Relaxed surfaces of La10Rh3Si8Ru7OBa (Amm2)

Miller indices refer to the conventional cell with roughly a = 4.2 Å, b = 4.2 Å, c = 77.8 Å. A slab's termination, or an adsorbate's site, needn't be the most stable one. Unless it was free, the lattice is the bulk crystal's, which may come from another functional.

A (001) slab (1 Ba, 10 La, 1 O, 3 Rh, 7 Ru and 8 Si atoms, net moment 1 μB), relaxed in r2SCAN with the first 23 atoms held:
30
Lattice="4.1801 0 0 0 4.2144 0 0 0 51.833" pbc="T T F"
Si 2.09 0 12.308
Ru 0 0 13.528
Rh 2.09 2.107 13.516
Si 0 2.107 14.758
La 2.09 0 15.855
La 0 2.107 18.612
Si 2.09 0 19.721
Ru 0 0 20.896
Ru 2.09 2.107 20.88
Si 0 2.107 22.053
La 2.09 0 23.225
La 0 2.107 25.868
Rh 2.09 0 26.294
Rh 2.09 2.107 28.381
La 0 0 28.82
La 2.09 2.107 31.508
Si 0 0 32.643
Ru 2.09 0 33.816
Ru 0 2.107 33.774
Si 2.09 2.107 34.873
La 0 0 36.478
O 0 2.107 37.731
La 2.09 2.107 38.978
Ba 2.09 0 8.078
La 0 2.107 11.176
Si 0 0 40.585
Ru 2.09 0 41.674
Ru 0 2.107 41.689
Si 2.09 2.107 42.838
La 0 0 43.893

A (001) slab (1 Ba, 10 La, 1 O, 3 Rh, 7 Ru and 8 Si atoms, net moment 0.9 μB), relaxed in r2SCAN with the first 23 atoms held:
30
Lattice="4.1801 0 0 0 4.2144 0 0 0 51.9298" pbc="T T F"
La 2.09 2.107 12.565
La 0 0 15.322
Si 2.09 2.107 16.431
Ru 2.09 0 17.59
Ru 0 2.107 17.606
Si 0 0 18.763
La 2.09 2.107 19.935
La 0 0 22.578
Rh 2.09 2.107 23.003
Rh 2.09 0 25.091
La 0 2.107 25.53
La 2.09 0 28.218
Si 0 2.107 29.353
Ru 0 0 30.484
Ru 2.09 2.107 30.526
Si 2.09 0 31.582
La 0 2.107 33.188
O 0 0 34.441
La 2.09 0 35.688
Si 0 2.107 37.298
Ru 0 0 38.392
Ru 2.09 2.107 38.379
Si 2.09 0 39.528
La 0 0 7.954
Si 2.09 2.107 9.006
Rh 2.09 0 10.229
Ru 0 2.107 10.238
Si 0 0 11.481
La 0 2.107 40.657
Ba 2.09 0 43.903

A (113) slab (4 Ba, 40 La, 4 O, 12 Rh, 28 Ru and 32 Si atoms, net moment 0.9 μB), relaxed in r2SCAN with the first 53 atoms held:
120
Lattice="5.9359 0 0 1.4476 39.6706 0 0 0 28.8393" pbc="T T F"
O 6.033 9.011 12.092
La 4.537 21.975 12.063
Si 1.569 23.086 12.188
Ru 3.065 12.923 12.534
Ru 6.033 12.936 12.535
Si 4.537 25.52 12.463
Rh 6.009 39.224 12.517
La 1.569 26.61 12.586
La 3.041 39.66 12.567
La 4.561 2.661 12.868
La 4.537 29.35 12.896
Si 1.593 3.788 12.996
Si 1.569 30.452 13.02
Si 4.561 6.003 13.246
Si 4.537 32.769 13.282
La 1.593 7.598 13.426
La 1.569 33.933 13.413
La 4.561 10.083 13.706
La 4.537 36.56 13.71
Rh 3.065 24.119 13.798
Ru 6.033 24.131 13.8
Rh 1.569 36.983 13.758
Si 1.593 11.683 13.887
Si 4.561 13.899 14.137
La 1.593 15.007 14.262
Ru 3.089 4.745 14.597
Ru 6.057 4.787 14.602
Ba 4.561 18.372 14.643
Ru 3.065 31.437 14.625
Ru 6.033 31.453 14.626
O 3.089 8.678 15.041
La 1.593 21.642 15.012
Si 4.561 22.753 15.137
Si 1.593 25.187 15.412
Ru 3.089 12.603 15.484
Ru 6.057 12.59 15.483
La 4.561 26.277 15.535
Rh 3.065 38.891 15.466
La 6.033 39.327 15.516
La 1.617 2.328 15.817
La 1.593 29.017 15.845
Si 4.585 3.455 15.945
Si 4.561 30.119 15.969
Si 1.617 5.67 16.195
Si 1.593 32.436 16.231
La 4.585 7.265 16.375
La 4.561 33.6 16.362
La 1.617 9.75 16.656
Ru 3.089 23.798 16.749
Rh 6.057 23.786 16.747
La 1.593 36.227 16.659
Rh 4.561 36.65 16.707
Si 4.585 11.35 16.836
Ba 4.695 24.274 5.704
Rh 2.951 24.836 8.064
Ru 6.163 24.829 8.112
Ru 3.145 5.446 8.842
Ru 3.053 32.128 8.849
Ru 6.016 32.125 8.849
Ru 6.019 5.566 8.883
La 1.545 22.532 8.984
Si 4.534 23.485 9.24
La 4.579 26.822 9.273
La 1.608 3.34 9.395
La 1.571 29.936 9.585
Ru 6.098 12.957 9.714
Ru 2.994 13.077 9.69
Si 1.597 26.003 9.667
La 4.519 0.236 9.883
La 4.516 34.165 9.997
Rh 2.566 39.331 9.958
Si 4.594 4.083 10.064
Si 4.537 30.777 10.078
Si 1.685 6.436 10.343
Si 1.562 33.15 10.364
La 4.735 7.618 10.524
La 4.523 14.963 10.54
La 1.427 10.623 10.896
Ru 3.056 24.477 10.884
Rh 6.018 24.476 10.896
Si 4.484 11.849 10.989
La 1.532 36.754 10.968
Rh 4.379 37.215 11.044
Si 1.565 14.227 11.172
Ba 1.543 18.317 11.294
Ru 3.091 5.072 11.66
Ru 6.087 5.101 11.656
Ru 3.056 31.789 11.669
Ru 6.017 31.788 11.669
Si 1.604 13.549 17.094
La 4.581 14.792 17.132
Ru 3.122 4.409 17.62
Ru 6.064 4.379 17.628
Ru 3.11 31.127 17.689
Ru 6.078 31.077 17.666
O 3.105 8.329 18.042
O 6.063 8.334 18.005
Si 1.62 22.303 18
Ba 1.595 18.724 18.077
Rh 6.143 38.802 18.229
Si 4.574 25.141 18.27
La 3.083 39.069 18.268
Ru 3.07 12.241 18.487
Ru 6.074 12.262 18.501
La 4.569 22.056 18.539
La 1.617 25.545 18.654
Si 1.643 3.038 18.828
La 4.601 28.731 18.816
Si 1.642 29.653 18.798
La 4.608 1.991 18.879
Si 4.601 5.419 19.099
La 1.618 6.879 19.05
Si 4.66 32.283 19.088
Rh 1.858 36.251 19.196
La 4.947 36.039 19.335
La 4.581 9.516 19.361
La 1.716 33.164 19.389
Si 1.599 10.888 19.719
Si 4.56 13.273 19.953
La 1.601 14.201 20.074

A (104) slab (3 Ba, 30 La, 3 O, 9 Rh, 21 Ru and 24 Si atoms, net moment 2.8 μB), relaxed in r2SCAN with the first 30 atoms held:
90
Lattice="4.2144 0 0 2.1072 40.2968 0 0 0 27.4551" pbc="T T F"
La 4.214 39.16 11.989
La 4.214 9.234 12.052
Si 4.214 29.825 12.146
La 2.107 21.046 12.421
Ru 2.107 30.959 12.386
Ru 2.107 11.866 12.61
Si 2.107 2.603 12.782
Si 4.214 12.99 12.849
Ru 4.214 23.333 12.906
La 4.214 33.253 12.873
Ru 4.214 3.709 13.017
Si 2.107 24.537 13.161
Rh 4.214 36.255 13.51
La 2.107 6.354 13.578
O 4.214 7.58 13.838
Ba 4.214 17.394 13.783
Rh 2.107 38.297 13.943
La 2.107 28.307 13.961
Si 2.107 10.376 14.431
Ru 4.214 30.541 14.434
La 4.214 1.059 14.592
Ru 4.214 11.445 14.658
Si 4.214 21.706 14.697
Si 2.107 31.673 14.674
Rh 2.107 22.888 14.948
Ru 2.107 3.317 15.07
La 2.107 13.647 15.125
Si 4.214 4.35 15.289
La 4.214 25.176 15.433
La 2.107 35.405 15.466
Si 4.214 31.189 7.936
La 2.107 23.112 7.969
La 4.214 10.411 8.094
La 4.214 39.116 8.272
Ru 2.107 32.16 8.394
Ru 2.107 12.403 8.554
Si 4.214 13.499 8.561
La 4.214 34.166 8.551
Si 2.107 3.614 8.688
Ru 4.214 4.582 8.977
O 4.214 8.283 9.13
Ru 4.214 24.553 9.103
Si 2.107 25.757 9.243
La 2.107 7.205 9.412
Ba 4.214 19.227 9.413
La 2.107 29.393 9.582
Rh 4.214 36.846 9.723
Rh 2.107 38.889 9.935
La 4.214 1.979 10.363
Si 2.107 10.992 10.435
Ru 4.214 31.538 10.351
Ru 4.214 12.13 10.585
Si 4.214 22.648 10.588
Si 2.107 32.646 10.676
La 2.107 14.384 10.786
Rh 2.107 23.801 10.901
Ru 2.107 4.223 10.993
Si 4.214 5.298 11.212
La 4.214 26.179 11.453
La 2.107 36.082 11.496
La 4.214 38.467 15.87
La 4.214 8.318 16.186
Si 4.214 28.891 16.209
La 2.107 20.041 16.328
Ru 2.107 30.031 16.467
Ru 2.107 11.02 16.697
Si 2.107 1.636 16.807
Si 4.214 12.118 16.942
Ru 4.214 22.427 16.968
Ru 4.214 2.734 17.1
La 4.214 32.315 17.15
Si 2.107 23.595 17.255
Rh 4.214 35.711 17.547
O 4.214 6.421 17.564
Rh 2.107 37.821 17.736
La 2.107 5.48 17.849
Ba 4.214 16.916 18.363
Si 2.107 9.373 18.482
La 2.107 27.789 18.548
Ru 4.214 29.645 18.456
Ru 4.214 10.485 18.633
Si 4.214 20.523 18.575
La 2.107 40.292 18.699
Rh 2.107 21.686 18.766
Si 2.107 30.733 18.854
Ru 2.107 2.18 19.094
La 2.107 35.424 19.187
Si 4.214 3.147 19.41
La 2.107 12.211 19.384
La 4.214 23.331 19.688

A (102) slab (3 Ba, 30 La, 3 O, 9 Rh, 21 Ru and 24 Si atoms, net moment 4.7 μB), relaxed in r2SCAN with the first 32 atoms held:
90
Lattice="4.2144 0 0 2.1072 39.6411 0 0 0 28.0868" pbc="T T F"
La 2.107 37.313 11.873
Ba 4.214 19.225 12.057
La 2.107 0.607 12.184
Si 4.214 23.608 12.522
Si 2.107 4.409 12.588
Rh 2.107 24.809 12.649
Ru 4.214 5.534 12.707
La 4.214 27.136 12.896
La 2.107 8.222 12.992
O 4.214 9.469 13.124
Si 4.214 30.98 13.303
Si 2.107 12.31 13.425
Ru 2.107 32.132 13.426
Ru 4.214 13.398 13.541
La 4.214 34.464 13.673
La 2.107 15.636 13.778
Rh 4.214 37.516 13.996
Rh 2.107 39.592 14.217
La 4.214 3.06 14.546
La 2.107 22.276 14.482
Ru 4.214 24.601 14.729
Ru 2.107 5.355 14.79
Si 4.214 6.406 14.901
Si 2.107 25.824 14.858
La 4.214 10.488 15.334
La 2.107 29.657 15.265
Ru 4.214 31.928 15.506
Ru 2.107 13.164 15.618
Si 2.107 33.078 15.628
Si 4.214 14.307 15.739
La 2.107 36.872 16.03
Ba 4.214 18.784 16.214
Ba 4.214 20.949 7.319
La 2.107 0.22 8.448
Si 2.107 5.015 8.368
Si 4.214 24.053 8.413
La 4.214 27.124 8.483
Ru 4.214 5.997 8.593
Rh 2.107 25.141 8.653
La 2.107 8.699 8.842
Si 4.214 31.558 9.019
O 4.214 9.558 9.189
La 4.214 34.621 9.216
Si 2.107 12.652 9.278
La 2.107 15.665 9.316
Ru 2.107 32.649 9.31
Ru 4.214 13.764 9.458
Rh 4.214 37.823 10.046
Rh 4.214 0.233 10.148
La 4.214 3.539 10.199
La 2.107 22.711 10.358
Ru 2.107 5.822 10.62
Ru 4.214 25.102 10.618
Si 2.107 26.323 10.741
Si 4.214 6.842 10.768
La 2.107 30.173 10.928
La 4.214 10.923 11.152
Ru 4.214 32.425 11.342
Ru 2.107 13.641 11.473
Si 2.107 33.561 11.486
Si 4.214 14.792 11.589
La 2.107 0.321 16.158
Si 2.107 3.9 16.714
Si 4.214 23.222 16.705
Rh 2.107 24.416 16.78
Ru 4.214 5.017 16.873
La 4.214 26.853 17.06
La 2.107 7.703 17.23
Si 2.107 11.662 17.387
Si 4.214 30.444 17.42
O 4.214 8.915 17.472
Ru 4.214 12.775 17.629
Ru 2.107 31.603 17.584
Rh 4.214 37.34 18.036
Rh 2.107 39.407 18.014
La 4.214 33.914 18.061
La 2.107 14.859 18.187
Ru 4.214 24.511 18.733
La 4.214 2.627 18.824
Ru 2.107 4.758 18.905
Si 2.107 25.684 19.005
Si 4.214 5.757 19.141
La 2.107 22.756 19.246
La 4.214 10.196 19.419
Ru 2.107 12.244 19.621
Ru 4.214 31.327 19.608
La 2.107 37.368 19.716
La 2.107 29.426 19.784
Si 2.107 32.406 19.908
Si 4.214 13.258 20.032

A (017) slab (3 Ba, 30 La, 3 O, 9 Rh, 21 Ru and 24 Si atoms), relaxed in r2SCAN with the first 35 atoms held:
90
Lattice="4.1801 0 0 0 42.0894 0 0 0 28.0467" pbc="T T F"
La 0 26.925 11.847
Ru 0 2.82 11.867
La 0 8.198 12.105
Si 2.09 1.791 12.252
Si 0 37.788 12.282
Rh 2.09 24.747 12.662
Ba 2.09 30.745 12.668
Ru 2.09 36.776 12.661
Si 2.09 18.197 12.863
La 0 11.701 13.044
Si 0 23.583 13.098
Ru 0 17.097 13.275
O 0 41.203 13.254
Si 0 4.618 13.445
La 0 34.656 13.454
La 2.09 40.035 13.691
Ru 2.09 3.519 13.856
Rh 2.09 9.347 13.925
La 2.09 14.915 14.091
Si 2.09 26.616 14.213
La 0 19.974 14.448
Ru 0 25.474 14.64
Ru 0 37.503 14.639
La 0 1.026 14.789
La 2.09 6.418 15.021
Si 2.09 36.438 15.037
Rh 2.09 12.041 15.167
Ru 2.09 17.85 15.243
La 2.09 23.294 15.456
Si 0 16.751 15.654
Ru 0 4.297 15.815
La 0 28.402 15.794
La 0 9.675 16.052
Si 2.09 3.268 16.2
Si 0 39.265 16.229
La 0 24.345 7.795
Si 0 36.245 8.329
Ba 2.09 28.28 8.631
La 0 9.361 8.819
Ru 2.09 35.296 8.802
Si 2.09 16.31 8.949
Rh 2.09 22.988 9.06
La 0 33.355 9.319
Si 0 21.824 9.445
Si 0 2.831 9.455
Ru 0 15.355 9.463
La 2.09 38.594 9.615
O 0 39.776 9.571
Ru 2.09 1.911 9.974
La 2.09 13.253 10.04
Rh 2.09 8.437 10.189
Si 2.09 25.093 10.27
La 0 18.335 10.364
Ru 0 23.978 10.735
Ru 0 36 10.71
La 2.09 4.822 10.76
Rh 2.09 11.002 10.892
La 0 41.674 10.867
Si 2.09 34.921 11.139
Ru 2.09 16.24 11.341
La 2.09 21.709 11.682
Si 0 15.166 11.81
La 0 13.432 16.562
Rh 2.09 26.188 16.579
Ru 2.09 38.238 16.596
Si 2.09 19.742 16.734
Si 0 25.046 17.041
Ru 0 18.631 17.184
Ba 2.09 31.782 17.256
Si 0 6.161 17.362
La 0 36.143 17.486
Ru 2.09 5.072 17.765
Rh 2.09 10.718 17.835
La 2.09 41.374 17.767
O 0 0.44 17.933
Si 2.09 28.265 18.074
Ru 0 27.089 18.335
Rh 2.09 13.428 18.403
La 2.09 16.457 18.401
Ru 0 38.852 18.536
La 0 2.699 18.554
La 0 21.272 18.802
Si 2.09 37.919 18.975
La 2.09 7.808 19.092
Ru 2.09 19.395 19.061
La 2.09 25.709 19.538
La 0 11.704 19.554
Si 0 18.419 19.647
Ru 0 5.746 19.706
Si 2.09 4.704 20.104

A (017) slab (5 Ba, 50 La, 5 O, 15 Rh, 35 Ru and 40 Si atoms, net moment 1.8 μB), relaxed in r2SCAN with the first 35 atoms held:
150
Lattice="4.1801 0 0 0 42.0894 0 0 0 35.941" pbc="T T F"
Ru 0 4.297 15.815
La 0 28.402 15.794
La 0 9.675 16.052
Si 2.09 3.268 16.2
Si 0 39.265 16.229
Rh 2.09 26.224 16.609
Ba 2.09 32.222 16.615
Ru 2.09 38.253 16.608
Si 2.09 19.674 16.81
La 0 13.178 16.991
Si 0 25.06 17.045
O 0 0.59 17.201
Ru 0 18.574 17.222
Si 0 6.095 17.392
La 0 36.133 17.401
La 2.09 41.512 17.638
Ru 2.09 4.995 17.803
Rh 2.09 10.824 17.872
La 2.09 16.392 18.038
Si 2.09 28.093 18.16
La 0 21.451 18.395
Ru 0 26.951 18.587
Ru 0 38.98 18.586
La 0 2.503 18.736
La 2.09 7.895 18.968
Si 2.09 37.915 18.984
Rh 2.09 13.518 19.114
Ru 2.09 19.327 19.19
La 2.09 24.771 19.403
Si 0 18.228 19.601
La 0 29.879 19.741
Ru 0 5.774 19.762
La 0 11.152 19.999
Si 2.09 4.745 20.147
Si 0 40.742 20.176
La 0 24.263 7.895
Si 0 36.263 8.331
Ba 2.09 28.155 8.6
Ru 2.09 35.292 8.799
Si 2.09 16.273 8.932
La 0 33.38 9.134
La 0 9.197 9.237
Rh 2.09 22.884 9.158
Ru 0 15.3 9.468
Si 0 21.738 9.538
Si 0 2.736 9.552
La 2.09 38.555 9.623
O 0 39.735 9.585
La 2.09 13.25 9.852
Ru 2.09 1.817 10.102
La 0 18.257 10.254
Si 2.09 24.998 10.356
Rh 2.09 8.377 10.726
Ru 0 35.94 10.711
Rh 2.09 11.04 10.752
Ru 0 23.877 10.836
La 2.09 4.83 10.867
La 0 41.64 10.868
Si 2.09 34.843 11.133
Ru 2.09 16.14 11.335
Si 0 15.087 11.825
La 2.09 21.637 11.794
Ru 0 2.777 11.93
La 0 26.865 11.882
Ba 2.09 30.827 12.29
Si 0 37.717 12.287
Si 2.09 1.752 12.41
La 0 8.019 12.592
Ru 2.09 36.726 12.653
Si 2.09 18.102 12.761
Rh 2.09 24.681 12.751
La 0 11.794 12.917
Ru 0 17.029 13.24
Si 0 23.537 13.22
O 0 41.15 13.23
Rh 2.09 9.733 13.29
Si 0 4.653 13.407
La 0 34.602 13.476
La 2.09 40.012 13.697
Ru 2.09 3.581 13.852
La 2.09 14.843 14.178
Si 2.09 26.588 14.233
La 0 19.884 14.404
Ru 0 37.481 14.64
Ru 0 25.47 14.668
La 0 0.999 14.81
La 2.09 6.356 15.05
Si 2.09 36.425 15.039
Rh 2.09 11.948 15.143
Ru 2.09 17.848 15.203
La 2.09 23.245 15.548
Si 0 16.749 15.641
Rh 2.09 27.64 20.548
Ba 2.09 33.865 20.571
Ru 2.09 39.731 20.574
Si 2.09 21.176 20.755
La 0 14.601 20.936
Si 0 26.494 21.007
O 0 2.101 21.104
Ru 0 20.071 21.189
Si 0 7.537 21.379
La 0 37.654 21.438
La 2.09 0.922 21.608
Ru 2.09 6.445 21.775
Rh 2.09 12.309 21.819
La 2.09 18.007 21.943
Si 2.09 29.51 22.023
La 0 23.013 22.259
La 0 4.028 22.525
Ru 0 28.394 22.496
Ru 0 40.55 22.543
La 2.09 9.395 22.88
Si 2.09 39.502 22.969
Ru 2.09 20.893 23.155
Rh 2.09 14.903 23.275
La 0 31.439 23.387
La 2.09 26.236 23.456
Si 0 19.846 23.62
Ru 0 7.18 23.742
Si 0 0.319 24.098
Si 2.09 6.11 24.139
La 0 12.537 24.059
La 0 16.454 24.306
Rh 2.09 29.217 24.389
Ru 2.09 41.346 24.478
Si 2.09 22.849 24.578
Si 0 28.109 24.912
Ba 2.09 34.816 25.011
Ru 0 21.759 25.054
Si 0 9.086 25.22
La 0 39.247 25.413
Ru 2.09 8.008 25.65
Si 2.09 31.388 25.684
La 2.09 2.343 25.802
Rh 2.09 13.484 25.776
Rh 2.09 16.166 26.074
Ru 0 30.249 26.053
O 0 3.409 26.195
La 2.09 19.52 26.243
Ru 0 41.935 26.411
La 0 5.695 26.55
La 0 24.342 26.765
Ru 2.09 22.486 26.92
Si 2.09 41.02 26.86
La 2.09 10.763 27.046
La 0 14.787 27.417
La 2.09 28.966 27.356
Si 0 21.478 27.495
Ru 0 8.741 27.579
Si 2.09 7.705 28.006

A (117) slab (4 Ba, 40 La, 4 O, 12 Rh, 28 Ru and 32 Si atoms, net moment 1.1 μB), relaxed in r2SCAN with the first 49 atoms held:
120
Lattice="5.9359 0 0 1.3991 40.7657 0 0 0 27.5566" pbc="T T F"
Si 4.61 2.385 11.615
La 1.593 26.293 11.777
Ru 3.113 9.335 11.912
Ru 6.081 9.348 11.915
Ba 1.617 15.178 11.917
Ru 3.089 20.998 11.916
Rh 6.057 20.986 11.913
La 1.642 3.937 12.024
Si 4.561 27.365 12.059
La 4.61 6.355 12.661
Si 1.593 29.62 12.653
Ru 3.138 0.945 12.77
Ru 0.17 0.986 12.781
La 4.585 18.36 12.755
Rh 3.065 36.118 12.831
La 6.033 36.542 12.943
Si 1.617 19.441 13.04
La 4.561 30.753 12.952
Si 1.642 7.913 13.072
Si 4.61 10.068 13.64
La 1.593 33.309 13.626
La 3.065 39.141 13.628
Si 4.585 21.81 13.665
Rh 4.561 33.721 13.734
O 3.138 4.771 13.779
Ru 3.089 28.123 13.794
Ru 6.057 28.108 13.789
La 1.642 11.147 13.924
La 1.617 22.871 13.944
Si 6.033 40.238 13.917
Si 1.666 1.629 14.485
La 4.585 25.537 14.647
Ru 3.138 8.592 14.785
Ru 6.106 8.579 14.782
Ba 4.61 14.422 14.787
Rh 3.113 20.23 14.783
Ru 6.081 20.242 14.786
La 4.634 3.181 14.894
Si 1.617 26.609 14.929
La 1.666 5.599 15.531
Si 4.585 28.864 15.523
Ru 0.194 0.188 15.64
La 1.642 17.603 15.625
Ru 3.162 0.229 15.651
Rh 6.057 35.361 15.701
La 1.617 29.997 15.822
La 3.089 35.785 15.813
Si 4.634 7.156 15.942
Si 4.61 18.684 15.91
Si 4.568 11.672 7.888
Si 4.554 23.771 8.123
La 1.576 24.443 8.084
La 1.602 12.42 8.165
Ba 4.568 15.518 8.614
Si 1.827 3.203 8.847
La 4.556 27.29 8.798
Ru 6.018 10.245 9.09
Ru 3.112 10.252 9.086
Rh 3.156 22.137 9.197
Ru 5.943 22.166 9.216
La 4.86 4.314 9.278
Si 1.588 27.911 9.251
La 1.6 19.667 9.581
La 1.6 31.4 9.848
Ru 0.236 1.845 9.934
Si 4.564 30.494 9.924
Ru 3.155 1.701 9.954
La 1.461 7.297 9.96
Si 4.57 20.414 10.14
Si 4.559 8.708 10.159
La 2.615 36.951 10.302
Rh 5.796 36.731 10.423
La 5.944 40.044 10.464
Si 1.613 10.876 10.819
Ru 3.071 28.896 10.839
Ru 6.052 28.898 10.842
O 6.093 5.602 10.862
Si 1.605 22.697 10.899
La 4.596 33.878 10.903
Si 1.616 0.274 11.031
La 4.571 11.959 10.991
Rh 1.522 34.176 10.99
La 4.597 23.768 11.23
La 4.65 32.489 16.323
Si 1.656 9.269 16.516
Si 1.636 21.054 16.509
La 6.053 38.353 16.512
Rh 1.662 33.006 16.617
O 0.188 3.986 16.715
O 3.153 3.98 16.738
Ru 3.137 27.326 16.66
Ru 6.111 27.381 16.68
Si 3.091 39.392 16.73
La 4.607 21.842 17.007
La 4.632 10.217 17.051
Si 4.653 0.741 17.439
La 1.674 2.376 17.508
Ru 3.156 7.835 17.616
Ru 6.073 7.875 17.643
Ru 3.007 19.347 17.559
Rh 6.158 19.391 17.573
Si 4.652 25.848 17.794
La 4.634 5.071 18.135
La 1.681 24.901 18.054
Ba 1.59 14.322 18.203
Si 1.724 28.166 18.381
Rh 3.161 34.886 18.417
La 6.022 35.105 18.522
Ru 1.595 39.981 18.457
Ru 4.57 39.994 18.461
Si 1.646 6.573 18.8
La 4.55 17.306 18.811
Si 1.6 17.85 18.769
Rh 5.041 32.271 18.834
La 4.737 29.033 18.959
La 2.173 32.077 19.077
Ru 3.173 26.647 19.426
Ru 6.113 26.722 19.437
La 3.073 37.603 19.373
Si 6.043 38.535 19.587
